Computed properties of Hf3SnN (Cmcm)

This crystal was derived from Hf3GeN (Cmcm; itself a constructed crystal) by replacing Ge by Sn.

VASP relaxed the cell in r2SCAN, with PBE PAW potentials (N, Sn_d, Hf_pv), a 520 eV cutoff, Gaussian smearing of 0.1 eV. A copy was also relaxed with the machine-learned potential PET-OMat-S.

Computing times, on virtual CPUs of a shared AMD EPYC server
Method | k-points | One run
r2SCAN (VASP) | 10×10×4 | 4.1 min on 12 CPUs
PET-OMat-S | n/a | under 1 s on 1 CPU
One run is the wall time to compute the 10-atom cell from scratch, at fixed geometry with those k-points, plus any analysis of its bands, orbitals and charges, which differs between methods.

The density of states is a broadened average over interpolated bands, and can be 20% or more from the value at the Fermi level itself.

The crystal is orthorhombic (Cmcm). Its primitive cell in extended XYZ format, in Å:
10
Lattice="0 -5.8862 1.6789 0 5.8862 1.6789 -8.8507 0 0" pbc="T T T"
N 0 0 0
N -4.425 0 0
Sn -2.213 2.869 1.679
Sn -6.638 -2.869 1.679
Hf -2.213 -5.421 1.679
Hf -6.638 5.421 1.679
Hf -0.384 -1.444 1.679
Hf -8.467 1.444 1.679
Hf -4.809 1.444 1.679
Hf -4.042 -1.444 1.679

Property | r2SCAN | PET-OMat-S
Formation energy (eV/atom) | −1.047 | −0.951
Volume per atom (Å³) | 17.49 | 17.78
Bulk modulus (GPa) | n/a | 138
Density of states within 0.4 eV of E_F (states/eV per atom) | 0.45 | n/a

It has no band gap in r2SCAN, and the states at the Fermi level are mainly Hf d.

At 0 K, PET-OMat-S finds no imaginary vibration in a supercell of 40 atoms.